Relaxed structures: P63/mmc Ho(10-10) on P-6m2 WC(10-10)

3 cells of Ho(10-10) on 7 of WC(10-10), with [1-21-3] along [2-423]; the film is strained by +0.4% and −4.0% in the plane and +1.2% along its normal. The learned potential PET-MAD placed the film on the substrate, for up to three pairs of terminations. DFT then relaxed up to 6 Å on each side of the interface, with the rest of the substrate held and the rest of the film rigid, and the same atoms of each slab alone.

The interface (C35Ho24W35), relaxed in r2SCAN+rVV10:
94
Lattice="2.8329 5.8098 0 -8.4986 2.9049 0 0 0 36" pbc="T T F"
W -5.668 2.905 6.531
W -2.835 2.905 6.531
W -0.002 2.905 6.531
W -5.668 5.809 6.531
W -2.835 5.809 6.531
W -0.002 5.809 6.531
W 2.831 5.809 6.531
C -1.42 1.452 7.257
C -7.086 4.357 7.257
C -4.253 4.357 7.257
C -1.42 4.357 7.257
C 1.413 4.357 7.257
C -4.253 7.262 7.257
C -1.42 7.262 7.257
W -2.834 1.452 8.961
W -0.001 1.452 8.961
W -5.667 4.357 8.961
W -2.834 4.357 8.961
W -0.001 4.357 8.961
W -5.667 7.262 8.961
W -2.834 7.262 8.961
C -7.087 2.905 9.818
C -4.254 2.905 9.818
C -1.421 2.905 9.818
C 1.411 2.905 9.818
C -4.254 5.81 9.818
C -1.421 5.81 9.818
C 1.411 5.81 9.818
W 0 0 11.492
W -5.666 2.905 11.492
W -2.833 2.905 11.492
W 0 2.905 11.492
W -5.666 5.81 11.492
W -2.833 5.81 11.492
W 0 5.81 11.492
C -4.249 1.453 12.33
C -1.416 1.453 12.33
C -7.082 4.357 12.33
C -4.249 4.357 12.33
C -1.416 4.357 12.33
C 1.416 4.357 12.33
C -4.249 7.262 12.33
W -2.833 1.464 14
W 0 1.466 14.011
W 0 4.343 14.009
W -5.666 4.369 14.011
W -2.833 4.355 14.015
W -5.666 7.251 14.008
W -2.834 7.255 14.001
C -7.089 2.906 14.83
C -4.248 2.909 14.845
C -1.42 5.808 14.829
C 1.424 5.812 14.818
C -1.416 2.906 14.885
C 1.417 2.905 14.886
C -4.246 5.808 14.877
W 0.017 5.802 16.429
W -0.004 0.001 16.472
W -5.696 2.915 16.456
W -2.805 5.819 16.539
W -2.854 2.894 16.555
W -0.011 2.904 16.599
W -5.639 5.807 16.567
C -1.408 7.256 17.287
C -7.067 4.326 17.42
C -4.237 4.347 17.39
C -1.43 4.378 17.398
C 1.412 4.412 17.389
C -1.421 1.42 17.451
C -4.246 7.277 17.462
Ho -0.326 5.817 19.132
Ho -5.13 2.875 19.157
Ho -8.377 3.041 19.282
Ho -6.916 5.926 19.338
Ho -3.702 5.756 19.439
Ho -1.787 2.939 19.466
Ho -6.34 4.151 21.935
Ho 0.144 4.16 21.983
Ho -1.595 7.06 21.954
Ho -1.137 1.23 22.699
Ho -3.09 4.162 22.739
Ho -4.937 7.089 22.666
Ho -5.396 2.738 24.877
Ho 1.214 2.738 24.877
Ho -0.674 5.643 24.877
Ho -2.09 2.738 26.022
Ho -3.979 5.643 26.022
Ho 2.631 5.643 26.022
Ho -6.343 4.192 27.988
Ho 0.267 4.192 27.988
Ho -1.621 7.097 27.988
Ho -1.145 1.283 29.171
Ho -3.033 4.188 29.171
Ho -4.922 7.093 29.171

The strained slab of P63/mmc Ho(10-10) alone (Ho24), relaxed in r2SCAN+rVV10:
24
Lattice="2.8329 5.8098 0 -8.4986 2.9049 0 0 0 24" pbc="T T F"
Ho -5.293 2.881 6.823
Ho 1.317 2.881 6.823
Ho -0.571 5.786 6.823
Ho -1.988 2.881 7.991
Ho -3.877 5.786 7.991
Ho 2.734 5.786 7.991
Ho -6.237 4.333 9.84
Ho 0.373 4.333 9.84
Ho -1.516 7.238 9.84
Ho -1.043 1.429 10.995
Ho -2.932 4.334 10.995
Ho -4.821 7.239 10.995
Ho -5.293 2.882 13.067
Ho 1.318 2.882 13.067
Ho -0.571 5.787 13.067
Ho -1.987 2.882 14.212
Ho -3.875 5.787 14.212
Ho 2.735 5.787 14.212
Ho -6.239 4.336 16.178
Ho 0.371 4.336 16.178
Ho -1.518 7.241 16.178
Ho -1.041 1.427 17.362
Ho -2.93 4.331 17.362
Ho -4.818 7.236 17.362
